Relaxed structures from a DFT study of an adlayer of CH3O on Ru(10-15)

They can include metastable forms and reference structures, such as a clean host or a free molecule. Learned potentials proposed many of the starting structures, and made any amorphous part.

A slab (C12H36O12Ru80), relaxed in rev-vdW-DF2 with the first 40 atoms held:
140
Lattice="12.5651 0 0 -1.1695 10.7792 0 0 0 25" pbc="T T F"
Ru 6.883 0.747 6
Ru 6.591 3.442 6
Ru 6.299 6.136 6
Ru 6.006 8.831 6
Ru 0.308 0.034 6.134
Ru 0.016 2.728 6.134
Ru -0.276 5.423 6.134
Ru -0.569 8.118 6.134
Ru 4.544 1.856 6.803
Ru 4.252 4.551 6.803
Ru 3.96 7.246 6.803
Ru 3.667 9.941 6.803
Ru 10.535 1.143 6.937
Ru 10.242 3.838 6.937
Ru 9.95 6.533 6.937
Ru 9.657 9.227 6.937
Ru 2.498 0.271 7.607
Ru 2.205 2.966 7.607
Ru 1.913 5.661 7.607
Ru 1.621 8.355 7.607
Ru 8.196 2.252 7.741
Ru 7.903 4.947 7.741
Ru 7.611 7.642 7.741
Ru 7.318 10.337 7.741
Ru 0.159 1.381 8.411
Ru -0.134 4.075 8.411
Ru -0.426 6.77 8.411
Ru -0.718 9.465 8.411
Ru 6.149 0.667 8.544
Ru 5.857 3.362 8.544
Ru 5.564 6.057 8.544
Ru 5.272 8.752 8.544
Ru 10.385 2.49 9.214
Ru 10.092 5.185 9.214
Ru 9.8 7.88 9.214
Ru 9.508 10.574 9.214
Ru 3.81 1.777 9.348
Ru 3.518 4.471 9.348
Ru 3.225 7.166 9.348
Ru 2.933 9.861 9.348
Ru 8.346 0.903 10.005
Ru 8.055 3.591 10.002
Ru 7.757 6.301 9.988
Ru 7.477 8.992 10.025
Ru 1.476 2.897 10.113
Ru 1.185 5.583 10.143
Ru 0.889 8.283 10.121
Ru 1.773 0.191 10.17
Ru 6.009 1.996 10.81
Ru 5.687 4.713 10.787
Ru 5.417 7.412 10.781
Ru 5.136 10.105 10.78
Ru 11.981 1.299 10.924
Ru 11.393 6.668 10.925
Ru 11.092 9.383 10.939
Ru 11.675 3.992 10.96
Ru 3.923 0.412 11.64
Ru 3.659 3.123 11.607
Ru 3.334 5.815 11.634
Ru 3.051 8.51 11.606
Ru 9.659 2.381 11.699
Ru 9.317 5.106 11.741
Ru 9.056 7.789 11.707
Ru 8.767 10.502 11.695
Ru 1.611 1.581 12.32
Ru 1.275 4.188 12.338
Ru 0.983 6.973 12.329
Ru 7.261 3.55 12.447
Ru 7.015 6.175 12.422
Ru 0.694 9.566 12.359
Ru 7.602 0.848 12.503
Ru 6.677 8.884 12.478
Ru 11.163 7.928 13.149
Ru 12.094 0.06 13.166
Ru 11.866 2.555 13.182
Ru 11.54 5.434 13.2
Ru 4.397 9.906 13.237
Ru 5.221 2.017 13.298
Ru 4.95 4.562 13.317
Ru 4.681 7.411 13.255
O 8.175 5.069 13.776
O 1.459 3.164 14.148
O 0.927 8.226 14.076
O 10.918 3.886 14.441
O 7.902 0.821 14.452
O 5.761 8.8 14.503
H 8.423 9.27 14.514
O 10.508 9.33 14.503
O 5.056 0.484 14.693
O 4.197 5.993 14.653
H 2.999 0.135 14.818
O 11.084 6.664 14.813
O 11.939 1.176 14.865
H 9.82 1.479 14.889
H 8.574 2.748 14.885
H 2.809 8.487 14.921
O 5.236 3.242 14.955
C 8.767 1.688 15.132
C 8.264 5.472 15.138
H 3.142 3.706 15.23
H 8.954 6.323 15.214
C 1.792 8.133 15.185
C 9.28 9.289 15.212
C 2.045 3.756 15.294
C 3.85 0.455 15.445
H 1.749 4.819 15.374
H 7.266 5.762 15.503
H 1.874 7.081 15.505
H 1.327 1.199 15.605
H 8.644 4.638 15.748
H 3.647 1.465 15.838
C 11.173 3.838 15.837
H 9.256 8.384 15.843
H 9.204 10.185 15.85
C 0.303 0.946 15.91
C 6.011 9.051 15.883
C 4.475 6.074 16.04
H 1.4 8.74 16.02
H 6.444 10.058 15.967
H -0.327 3.977 16.075
C 11.589 6.986 16.095
H 8.624 1.55 16.227
H 6.237 1.96 16.22
H 10.849 2.86 16.222
C 5.917 3.014 16.178
H 1.718 3.224 16.206
H -0.753 8.063 16.15
H -0.902 10.657 16.193
H 6.802 3.657 16.277
H 10.595 4.627 16.338
H 5.553 6.131 16.258
H -0.063 6.416 16.329
H 6.709 8.294 16.276
H 2.804 10.54 16.294
H 5.066 9.01 16.45
H 4.062 5.184 16.542
H 3.986 6.97 16.456
H 0.024 1.554 16.79
H 10.825 6.748 16.86
H 5.232 3.216 17.022

A slab (C14H42O14Ru80), relaxed in rev-vdW-DF2 with the first 40 atoms held:
150
Lattice="12.5651 0 0 -1.1695 10.7792 0 0 0 25" pbc="T T F"
Ru 6.883 0.747 6
Ru 6.591 3.442 6
Ru 6.299 6.136 6
Ru 6.006 8.831 6
Ru 0.308 0.034 6.134
Ru 0.016 2.728 6.134
Ru -0.276 5.423 6.134
Ru -0.569 8.118 6.134
Ru 4.544 1.856 6.803
Ru 4.252 4.551 6.803
Ru 3.96 7.246 6.803
Ru 3.667 9.941 6.803
Ru 10.535 1.143 6.937
Ru 10.242 3.838 6.937
Ru 9.95 6.533 6.937
Ru 9.657 9.227 6.937
Ru 2.498 0.271 7.607
Ru 2.205 2.966 7.607
Ru 1.913 5.661 7.607
Ru 1.621 8.355 7.607
Ru 8.196 2.252 7.741
Ru 7.903 4.947 7.741
Ru 7.611 7.642 7.741
Ru 7.318 10.337 7.741
Ru 0.159 1.381 8.411
Ru -0.134 4.075 8.411
Ru -0.426 6.77 8.411
Ru -0.718 9.465 8.411
Ru 6.149 0.667 8.544
Ru 5.857 3.362 8.544
Ru 5.564 6.057 8.544
Ru 5.272 8.752 8.544
Ru 10.385 2.49 9.214
Ru 10.092 5.185 9.214
Ru 9.8 7.88 9.214
Ru 9.508 10.574 9.214
Ru 3.81 1.777 9.348
Ru 3.518 4.471 9.348
Ru 3.225 7.166 9.348
Ru 2.933 9.861 9.348
Ru 8.322 0.904 9.99
Ru 8.08 3.605 10.046
Ru 7.755 6.293 9.998
Ru 7.497 8.992 10.035
Ru 1.784 0.212 10.121
Ru 1.496 2.884 10.127
Ru 1.191 5.591 10.126
Ru 0.899 8.273 10.099
Ru 5.994 2.016 10.796
Ru 5.696 4.702 10.788
Ru 5.406 7.404 10.782
Ru 5.108 10.094 10.798
Ru 11.999 1.303 10.912
Ru 11.649 3.999 10.941
Ru 11.066 9.386 10.947
Ru 11.396 6.692 10.981
Ru 3.939 0.409 11.611
Ru 3.654 3.128 11.612
Ru 3.34 5.802 11.608
Ru 3.065 8.513 11.588
Ru 9.643 2.432 11.76
Ru 9.381 5.089 11.792
Ru 9.085 7.835 11.792
Ru 8.776 10.477 11.756
Ru 1.574 1.547 12.322
Ru 1.285 4.257 12.308
Ru 1.009 6.957 12.284
Ru 0.718 9.571 12.275
Ru 6.913 6.207 12.424
Ru 7.481 0.806 12.461
Ru 7.25 3.509 12.524
Ru 6.676 8.911 12.486
Ru 11.911 2.655 13.107
Ru 11.066 10.761 13.134
Ru 11.706 5.218 13.233
Ru 11.37 8.193 13.225
Ru 5.225 1.811 13.295
Ru 4.934 4.726 13.288
Ru 4.651 7.194 13.305
Ru 4.339 10.083 13.331
O 9.318 1.013 13.358
O 8.719 6.427 13.376
O 0.814 8.738 14.189
O 7.487 9 14.301
O 0.578 1.518 14.421
O 7.982 3.638 14.385
O 1.004 4.682 14.367
O 10.853 3.753 14.534
O 3.776 8.531 14.573
O 10.387 9.502 14.631
H 2.575 3 14.662
O 4.64 3.217 14.66
H 2.875 5.485 14.742
O 11.331 6.684 14.658
C 9.531 1.075 14.769
C 8.669 6.464 14.817
O 5.447 5.967 14.929
H 1.541 6.654 14.858
O 5.274 0.56 15.006
H 10.61 1.161 14.953
H 9.019 1.971 15.123
C 1.824 5.604 15.057
H 7.62 6.36 15.115
H 9.064 7.427 15.143
H 1.82 10.336 15.061
H 9.151 0.147 15.202
H 9.256 5.625 15.186
C 0.948 9.683 15.235
C 3.433 2.895 15.34
H 0.053 10.305 15.279
C 6.798 8.904 15.508
H 5.934 9.582 15.544
H 3.502 1.854 15.69
H 6.425 3.394 15.748
C 7.478 3.684 15.685
H 6.433 7.88 15.695
C 0.709 1.748 15.823
H 7.094 1.029 15.935
C 10.918 3.765 15.939
H 0.901 2.815 15.991
C 11.694 6.787 16.014
C 3.638 8.507 15.983
C 10.294 9.579 16.035
H 7.577 4.694 16.125
H 1.75 5.416 16.148
C 6.037 0.839 16.168
H 1.544 1.164 16.236
H 3.311 3.564 16.208
H -0.248 7.674 16.191
H 1.071 9.165 16.205
H 12.352 1.458 16.349
H 10.628 2.781 16.342
H 8.056 3.002 16.348
H 11.923 4.009 16.319
H 10.205 4.504 16.339
C 5.046 5.729 16.27
H -0.304 5.908 16.34
H 2.868 7.767 16.252
H 7.473 9.18 16.348
H 3.304 9.493 16.326
H 9.827 10.531 16.336
H 9.65 8.768 16.413
H 5.213 4.674 16.528
H 3.987 5.961 16.453
H 4.576 8.252 16.492
H 11.269 9.509 16.545
H 10.787 6.858 16.643
H 5.618 1.73 16.666
H 5.662 6.346 16.949
H 4.805 10.775 16.877

A slab (C14H42O14Ru80), relaxed in rev-vdW-DF2 with the first 40 atoms held:
150
Lattice="12.5651 0 0 -1.1695 10.7792 0 0 0 25" pbc="T T F"
Ru 6.883 0.747 6
Ru 6.591 3.442 6
Ru 6.299 6.136 6
Ru 6.006 8.831 6
Ru 0.308 0.034 6.134
Ru 0.016 2.728 6.134
Ru -0.276 5.423 6.134
Ru -0.569 8.118 6.134
Ru 4.544 1.856 6.803
Ru 4.252 4.551 6.803
Ru 3.96 7.246 6.803
Ru 3.667 9.941 6.803
Ru 10.535 1.143 6.937
Ru 10.242 3.838 6.937
Ru 9.95 6.533 6.937
Ru 9.657 9.227 6.937
Ru 2.498 0.271 7.607
Ru 2.205 2.966 7.607
Ru 1.913 5.661 7.607
Ru 1.621 8.355 7.607
Ru 8.196 2.252 7.741
Ru 7.903 4.947 7.741
Ru 7.611 7.642 7.741
Ru 7.318 10.337 7.741
Ru 0.159 1.381 8.411
Ru -0.134 4.075 8.411
Ru -0.426 6.77 8.411
Ru -0.718 9.465 8.411
Ru 6.149 0.667 8.544
Ru 5.857 3.362 8.544
Ru 5.564 6.057 8.544
Ru 5.272 8.752 8.544
Ru 10.385 2.49 9.214
Ru 10.092 5.185 9.214
Ru 9.8 7.88 9.214
Ru 9.508 10.574 9.214
Ru 3.81 1.777 9.348
Ru 3.518 4.471 9.348
Ru 3.225 7.166 9.348
Ru 2.933 9.861 9.348
Ru 8.328 0.902 9.97
Ru 8.094 3.614 10.031
Ru 7.76 6.294 10.001
Ru 7.511 8.984 10.046
Ru 1.792 0.212 10.13
Ru 1.497 2.882 10.132
Ru 1.187 5.589 10.127
Ru 0.901 8.274 10.101
Ru 5.972 2.005 10.783
Ru 5.686 4.715 10.783
Ru 5.405 7.394 10.781
Ru 5.095 10.091 10.795
Ru 11.998 1.3 10.914
Ru 11.647 4.001 10.939
Ru 11.062 9.382 10.947
Ru 11.392 6.692 10.98
Ru 3.661 3.115 11.614
Ru 3.325 5.798 11.61
Ru 3.07 8.527 11.591
Ru 3.938 0.415 11.692
Ru 9.634 2.421 11.759
Ru 9.364 5.098 11.805
Ru 9.067 7.814 11.823
Ru 8.765 10.485 11.767
Ru 1.563 1.542 12.329
Ru 1.271 4.253 12.309
Ru 1.003 6.955 12.286
Ru 0.707 9.568 12.272
Ru 7.533 0.811 12.388
Ru 7.234 3.485 12.45
Ru 6.931 6.205 12.421
Ru 6.643 8.916 12.478
Ru 11.886 2.657 13.107
Ru 11.05 10.751 13.139
Ru 11.698 5.219 13.233
Ru 11.359 8.19 13.226
Ru 5.335 1.874 13.323
Ru 4.925 4.729 13.282
Ru 4.63 7.188 13.293
O 9.345 1.01 13.396
O 8.701 6.416 13.447
Ru 4.447 10.049 13.357
O 0.791 8.71 14.172
O 0.561 1.513 14.425
O 7.3 2.804 14.366
O 0.983 4.681 14.366
O 6.435 9.584 14.441
O 3.675 8.484 14.546
H 2.556 2.993 14.607
O 10.787 3.759 14.551
O 4.613 3.256 14.682
H 2.857 5.484 14.724
O 11.335 6.682 14.67
O 10.313 9.488 14.655
C 9.584 1.006 14.803
H 1.526 6.653 14.848
O 5.449 5.988 14.933
C 8.682 6.543 14.879
O 5.137 0.563 14.95
H 10.65 1.196 14.98
C 1.81 5.604 15.048
H 1.889 10.274 14.996
H 9.082 7.526 15.134
H 9.307 0.023 15.186
H 7.644 6.439 15.214
C 0.983 9.678 15.19
H 0.124 10.35 15.201
H 8.978 1.791 15.258
C 3.393 2.915 15.315
H 9.305 5.758 15.309
C 7.551 3.618 15.489
H 8.616 3.879 15.497
H 6.966 4.541 15.465
H 3.469 1.88 15.677
H 6.389 7.91 15.692
C 6.748 8.947 15.66
C 0.73 1.728 15.824
H 7.839 8.932 15.803
H 6.994 0.862 15.865
C 10.995 3.777 15.946
H 0.958 2.786 15.998
C 11.723 6.798 16.018
C 3.606 8.446 15.96
C 5.922 0.831 16.103
H 1.746 5.419 16.14
C 10.379 9.603 16.062
H 1.558 1.119 16.215
H 3.223 3.587 16.174
H 12.038 3.993 16.215
H -0.217 7.686 16.178
H 1.071 9.186 16.176
C 5.045 5.698 16.266
H -0.273 5.921 16.346
H 2.841 7.71 16.259
H 3.291 9.428 16.33
H 12.379 1.459 16.37
H 10.71 2.806 16.386
H 7.317 3.065 16.419
H 10.355 4.545 16.414
H 4.559 8.182 16.43
H 9.905 10.543 16.392
H 5.618 1.806 16.517
H 5.236 4.637 16.487
H 3.981 5.899 16.451
H 9.818 8.778 16.534
H 6.311 9.514 16.5
H 11.402 9.584 16.466
H 10.827 6.877 16.663
H 5.738 0.058 16.868
H 5.644 6.309 16.968

A slab (C14H42O14Ru80), relaxed in rev-vdW-DF2 with the first 40 atoms held:
150
Lattice="12.5651 0 0 -1.1695 10.7792 0 0 0 25" pbc="T T F"
Ru 6.883 0.747 6
Ru 6.591 3.442 6
Ru 6.299 6.136 6
Ru 6.006 8.831 6
Ru 0.308 0.034 6.134
Ru 0.016 2.728 6.134
Ru -0.276 5.423 6.134
Ru -0.569 8.118 6.134
Ru 4.544 1.856 6.803
Ru 4.252 4.551 6.803
Ru 3.96 7.246 6.803
Ru 3.667 9.941 6.803
Ru 10.535 1.143 6.937
Ru 10.242 3.838 6.937
Ru 9.95 6.533 6.937
Ru 9.657 9.227 6.937
Ru 2.498 0.271 7.607
Ru 2.205 2.966 7.607
Ru 1.913 5.661 7.607
Ru 1.621 8.355 7.607
Ru 8.196 2.252 7.741
Ru 7.903 4.947 7.741
Ru 7.611 7.642 7.741
Ru 7.318 10.337 7.741
Ru 0.159 1.381 8.411
Ru -0.134 4.075 8.411
Ru -0.426 6.77 8.411
Ru -0.718 9.465 8.411
Ru 6.149 0.667 8.544
Ru 5.857 3.362 8.544
Ru 5.564 6.057 8.544
Ru 5.272 8.752 8.544
Ru 10.385 2.49 9.214
Ru 10.092 5.185 9.214
Ru 9.8 7.88 9.214
Ru 9.508 10.574 9.214
Ru 3.81 1.777 9.348
Ru 3.518 4.471 9.348
Ru 3.225 7.166 9.348
Ru 2.933 9.861 9.348
Ru 8.322 0.904 9.989
Ru 8.08 3.604 10.046
Ru 7.755 6.292 9.998
Ru 7.497 8.992 10.035
Ru 1.784 0.212 10.12
Ru 1.496 2.884 10.127
Ru 1.192 5.591 10.126
Ru 0.899 8.273 10.099
Ru 5.994 2.017 10.796
Ru 5.696 4.702 10.788
Ru 5.406 7.404 10.782
Ru 5.108 10.094 10.798
Ru 11.999 1.303 10.912
Ru 11.649 3.999 10.941
Ru 11.066 9.385 10.946
Ru 11.397 6.692 10.981
Ru 3.94 0.409 11.61
Ru 3.655 3.128 11.613
Ru 3.341 5.802 11.608
Ru 3.066 8.513 11.588
Ru 9.643 2.431 11.76
Ru 9.381 5.089 11.792
Ru 9.085 7.834 11.792
Ru 8.775 10.477 11.756
Ru 1.575 1.546 12.321
Ru 1.286 4.257 12.309
Ru 1.009 6.957 12.285
Ru 0.718 9.57 12.274
Ru 6.913 6.207 12.424
Ru 7.483 0.806 12.459
Ru 7.25 3.509 12.524
Ru 6.677 8.911 12.486
Ru 11.913 2.653 13.108
Ru 11.068 10.761 13.134
Ru 11.706 5.217 13.233
Ru 11.371 8.19 13.223
Ru 5.225 1.811 13.295
Ru 4.934 4.725 13.288
Ru 4.652 7.194 13.306
Ru 4.341 10.082 13.331
O 9.318 1.013 13.36
O 8.719 6.425 13.376
O 0.816 8.726 14.183
O 7.496 8.999 14.296
O 0.582 1.514 14.42
O 7.983 3.639 14.385
O 1.005 4.681 14.367
O 10.855 3.751 14.534
O 3.782 8.532 14.577
O 10.396 9.5 14.634
H 2.576 2.999 14.666
O 4.641 3.216 14.661
H 2.876 5.485 14.743
O 11.331 6.682 14.658
C 9.531 1.078 14.77
C 8.672 6.459 14.818
O 5.45 5.967 14.928
H 1.54 6.651 14.87
O 5.277 0.56 15.006
H 10.612 1.148 14.954
H 9.033 1.983 15.12
C 1.825 5.6 15.061
H 7.623 6.354 15.117
H 9.067 7.421 15.146
H 1.826 10.317 15.061
H 9.137 0.158 15.209
H 9.259 5.618 15.184
C 0.954 9.664 15.234
C 3.435 2.895 15.343
H 0.058 10.286 15.283
C 6.811 8.9 15.505
H 5.961 9.595 15.555
H 3.505 1.854 15.695
H 6.426 3.396 15.748
C 7.48 3.683 15.685
H 6.426 7.881 15.68
C 0.714 1.734 15.823
H 7.097 1.031 15.933
C 10.93 3.761 15.94
H 0.905 2.8 15.998
C 11.686 6.782 16.016
C 3.65 8.508 15.987
C 10.295 9.574 16.037
H 7.582 4.691 16.128
C 6.04 0.841 16.167
H 1.551 1.149 16.23
H 3.316 3.564 16.212
H 1.755 5.405 16.152
H -0.284 7.686 16.203
H 1.077 9.142 16.201
H 12.358 1.438 16.348
H 10.651 2.773 16.343
H 8.056 2.997 16.346
H 11.935 4.013 16.312
H 10.213 4.493 16.345
C 5.05 5.728 16.269
H -0.286 5.918 16.336
H 2.885 7.765 16.26
H 7.496 9.148 16.345
H 3.313 9.493 16.331
H 9.79 10.508 16.335
H 9.683 8.739 16.415
H 5.22 4.675 16.528
H 3.99 5.958 16.452
H 4.592 8.258 16.492
H 10.775 6.821 16.643
H 11.27 9.543 16.551
H 5.621 1.733 16.663
H 5.979 -0.001 16.878
H 5.665 6.348 16.948

A slab (C14H42O14Ru80), relaxed in rev-vdW-DF2 with the first 40 atoms held:
150
Lattice="12.5651 0 0 -1.1695 10.7792 0 0 0 25" pbc="T T F"
Ru 6.883 0.747 6
Ru 6.591 3.442 6
Ru 6.299 6.136 6
Ru 6.006 8.831 6
Ru 0.308 0.034 6.134
Ru 0.016 2.728 6.134
Ru -0.276 5.423 6.134
Ru -0.569 8.118 6.134
Ru 4.544 1.856 6.803
Ru 4.252 4.551 6.803
Ru 3.96 7.246 6.803
Ru 3.667 9.941 6.803
Ru 10.535 1.143 6.937
Ru 10.242 3.838 6.937
Ru 9.95 6.533 6.937
Ru 9.657 9.227 6.937
Ru 2.498 0.271 7.607
Ru 2.205 2.966 7.607
Ru 1.913 5.661 7.607
Ru 1.621 8.355 7.607
Ru 8.196 2.252 7.741
Ru 7.903 4.947 7.741
Ru 7.611 7.642 7.741
Ru 7.318 10.337 7.741
Ru 0.159 1.381 8.411
Ru -0.134 4.075 8.411
Ru -0.426 6.77 8.411
Ru -0.718 9.465 8.411
Ru 6.149 0.667 8.544
Ru 5.857 3.362 8.544
Ru 5.564 6.057 8.544
Ru 5.272 8.752 8.544
Ru 10.385 2.49 9.214
Ru 10.092 5.185 9.214
Ru 9.8 7.88 9.214
Ru 9.508 10.574 9.214
Ru 3.81 1.777 9.348
Ru 3.518 4.471 9.348
Ru 3.225 7.166 9.348
Ru 2.933 9.861 9.348
Ru 8.322 0.904 9.989
Ru 8.08 3.604 10.045
Ru 7.755 6.293 9.998
Ru 7.497 8.992 10.035
Ru 1.784 0.212 10.121
Ru 1.496 2.884 10.127
Ru 1.191 5.591 10.126
Ru 0.899 8.272 10.099
Ru 5.994 2.016 10.796
Ru 5.696 4.702 10.788
Ru 5.406 7.404 10.782
Ru 5.108 10.094 10.798
Ru 11.999 1.303 10.912
Ru 11.649 3.999 10.941
Ru 11.066 9.385 10.947
Ru 11.396 6.692 10.981
Ru 3.939 0.409 11.611
Ru 3.654 3.128 11.613
Ru 3.341 5.802 11.608
Ru 3.065 8.513 11.589
Ru 9.643 2.432 11.76
Ru 9.38 5.089 11.791
Ru 9.085 7.835 11.792
Ru 8.775 10.477 11.756
Ru 1.575 1.546 12.322
Ru 1.286 4.257 12.308
Ru 1.009 6.956 12.284
Ru 0.718 9.57 12.275
Ru 6.913 6.207 12.424
Ru 7.482 0.806 12.46
Ru 7.25 3.51 12.524
Ru 6.676 8.911 12.486
Ru 11.912 2.654 13.107
Ru 11.067 10.76 13.135
Ru 11.706 5.217 13.233
Ru 11.371 8.192 13.224
Ru 5.225 1.811 13.295
Ru 4.934 4.726 13.288
Ru 4.652 7.194 13.306
Ru 4.34 10.083 13.331
O 9.319 1.015 13.358
O 8.72 6.425 13.375
O 0.814 8.729 14.186
O 7.49 9.002 14.3
O 0.582 1.514 14.42
O 7.982 3.642 14.384
O 1.005 4.68 14.368
O 10.855 3.752 14.534
O 3.779 8.531 14.575
O 10.389 9.501 14.634
H 2.576 2.998 14.665
O 4.641 3.217 14.661
H 2.874 5.486 14.745
O 11.329 6.683 14.657
C 9.533 1.079 14.769
C 8.67 6.459 14.816
O 5.449 5.967 14.93
H 1.538 6.651 14.868
O 5.276 0.559 15.005
H 10.613 1.151 14.952
H 9.033 1.982 15.12
C 1.823 5.601 15.061
H 7.62 6.352 15.113
H 9.062 7.421 15.146
H 1.819 10.325 15.062
H 9.14 0.157 15.204
H 9.257 5.618 15.184
C 0.951 9.667 15.237
C 3.435 2.894 15.342
H 0.053 10.286 15.288
C 6.806 8.901 15.51
H 5.942 9.578 15.551
H 3.506 1.854 15.693
H 6.427 3.392 15.748
C 7.48 3.681 15.685
H 6.444 7.876 15.694
C 0.714 1.736 15.823
H 7.098 1.024 15.933
C 10.932 3.764 15.938
H 0.9 2.804 15.997
C 11.682 6.788 16.015
C 3.645 8.505 15.985
C 10.286 9.579 16.038
H 7.58 4.689 16.13
C 6.04 0.837 16.167
H 1.555 1.156 16.229
H 3.314 3.563 16.21
H 1.751 5.407 16.152
H -0.292 7.694 16.201
H 1.08 9.144 16.203
H 12.361 1.434 16.35
H 10.658 2.776 16.344
H 8.058 2.996 16.344
H 11.937 4.021 16.309
H 10.213 4.494 16.345
C 5.047 5.727 16.27
H -0.288 5.926 16.34
H 2.879 7.762 16.256
H 7.483 9.174 16.348
H 3.308 9.49 16.329
H 9.784 10.514 16.333
H 9.671 8.746 16.415
H 5.216 4.673 16.528
H 3.988 5.958 16.453
H 4.586 8.254 16.491
H 10.77 6.825 16.64
H 11.261 9.545 16.553
H 5.624 1.729 16.664
H 5.663 6.345 16.95
H 4.806 10.774 16.877

A slab (C15H45O15Ru80), relaxed in rev-vdW-DF2 with the first 40 atoms held:
155
Lattice="12.5651 0 0 -1.1695 10.7792 0 0 0 25" pbc="T T F"
Ru 6.883 0.747 6
Ru 6.591 3.442 6
Ru 6.299 6.136 6
Ru 6.006 8.831 6
Ru 0.308 0.034 6.134
Ru 0.016 2.728 6.134
Ru -0.276 5.423 6.134
Ru -0.569 8.118 6.134
Ru 4.544 1.856 6.803
Ru 4.252 4.551 6.803
Ru 3.96 7.246 6.803
Ru 3.667 9.941 6.803
Ru 10.535 1.143 6.937
Ru 10.242 3.838 6.937
Ru 9.95 6.533 6.937
Ru 9.657 9.227 6.937
Ru 2.498 0.271 7.607
Ru 2.205 2.966 7.607
Ru 1.913 5.661 7.607
Ru 1.621 8.355 7.607
Ru 8.196 2.252 7.741
Ru 7.903 4.947 7.741
Ru 7.611 7.642 7.741
Ru 7.318 10.337 7.741
Ru 0.159 1.381 8.411
Ru -0.134 4.075 8.411
Ru -0.426 6.77 8.411
Ru -0.718 9.465 8.411
Ru 6.149 0.667 8.544
Ru 5.857 3.362 8.544
Ru 5.564 6.057 8.544
Ru 5.272 8.752 8.544
Ru 10.385 2.49 9.214
Ru 10.092 5.185 9.214
Ru 9.8 7.88 9.214
Ru 9.508 10.574 9.214
Ru 3.81 1.777 9.348
Ru 3.518 4.471 9.348
Ru 3.225 7.166 9.348
Ru 2.933 9.861 9.348
Ru 8.054 3.587 10.017
Ru 7.741 6.294 9.999
Ru 7.477 9.001 10.018
Ru 1.751 0.193 10.135
Ru 8.357 0.91 10.054
Ru 1.45 2.878 10.12
Ru 1.182 5.572 10.111
Ru 0.896 8.295 10.137
Ru 5.979 2.005 10.806
Ru 5.7 4.718 10.806
Ru 5.41 7.398 10.812
Ru 5.123 10.104 10.803
Ru 11.674 3.998 10.915
Ru 11.369 6.689 10.941
Ru 11.108 9.365 10.932
Ru 11.977 1.3 10.993
Ru 3.928 0.399 11.58
Ru 3.619 3.172 11.558
Ru 3.352 5.837 11.571
Ru 3.07 8.511 11.63
Ru 9.336 5.118 11.657
Ru 9.056 7.773 11.658
Ru 9.581 2.412 11.791
Ru 8.716 10.468 11.776
Ru 1.624 1.569 12.342
Ru 1.282 4.256 12.323
Ru 0.974 6.921 12.297
Ru 6.657 8.887 12.444
Ru 0.726 9.629 12.377
Ru 7.492 0.832 12.535
Ru 7.201 3.503 12.456
Ru 6.986 6.186 12.5
Ru 11.518 5.258 13.143
Ru 11.857 2.771 13.213
Ru 11.29 8.118 13.173
Ru 11.009 10.624 13.209
Ru 5.064 2.017 13.306
Ru 4.919 4.542 13.314
Ru 4.672 7.418 13.344
Ru 4.411 9.903 13.334
O 9.841 2.485 13.829
O 8.998 10.386 13.802
O 2.852 1.953 13.929
H 2.139 6.65 13.868
H 8.92 8.3 14.08
H 9.307 4.486 14.223
O 1.934 4.598 14.22
O 1.337 9.869 14.245
H 7.995 3.234 14.33
O 7.789 6.097 14.327
O 10.484 6.607 14.303
H 7.408 9.242 14.446
C 9.089 3.445 14.508
C 1.605 5.88 14.548
C 8.529 9.255 14.48
O 7.484 0.943 14.564
H 0.508 6.088 14.565
O 4.84 0.447 14.65
O 12.264 1.333 14.677
O 4.394 5.913 14.738
H 2.694 8.399 14.777
O 11.756 4.115 14.88
O 5.27 8.709 14.913
O 11.239 9.281 14.873
O 5.173 3.319 14.956
C 1.731 8.857 15.096
H 0.987 8.043 15.158
H 9.377 0.784 15.344
C 2.452 1.926 15.278
H 1.424 2.281 15.344
H 1.962 6.192 15.543
C 8.334 0.71 15.642
H 9.205 3.334 15.605
C 7.337 6.538 15.568
H 8.793 9.318 15.551
H 2.492 0.898 15.675
H 6.266 6.371 15.692
C 10.462 6.588 15.716
H 7.519 7.614 15.735
H 6.811 4.287 15.802
C 11.575 1.299 15.913
H 6.814 2.509 15.888
H 3.102 2.597 15.861
C 6.188 3.4 15.948
C 5.04 0.56 16.047
H 10.837 2.107 15.982
H 10.037 5.63 16.049
H 11.057 0.344 16.051
H 3.431 4.711 16.106
C 4.063 5.611 16.086
H 9.83 7.412 16.073
H 1.859 9.264 16.12
H 6.99 10.495 16.098
C -0.227 4.207 16.164
H 11.464 6.702 16.155
C -0.883 9.404 16.204
H 6.095 0.483 16.321
H 0.62 3.518 16.276
C 4.994 8.584 16.299
H -0.22 10.276 16.312
H 4.655 1.527 16.383
H 8.157 1.456 16.449
H 0.153 5.218 16.371
H 7.869 5.991 16.374
H 3.523 6.456 16.536
H -0.331 8.512 16.532
H 3.916 8.562 16.522
H 3.29 10.557 16.555
H 12.309 1.418 16.73
H 4.962 5.432 16.694
H 5.447 7.666 16.692
H 5.446 9.427 16.84
H 5.716 3.445 16.947
H 11.577 3.975 16.932
H 10.817 9.519 16.884
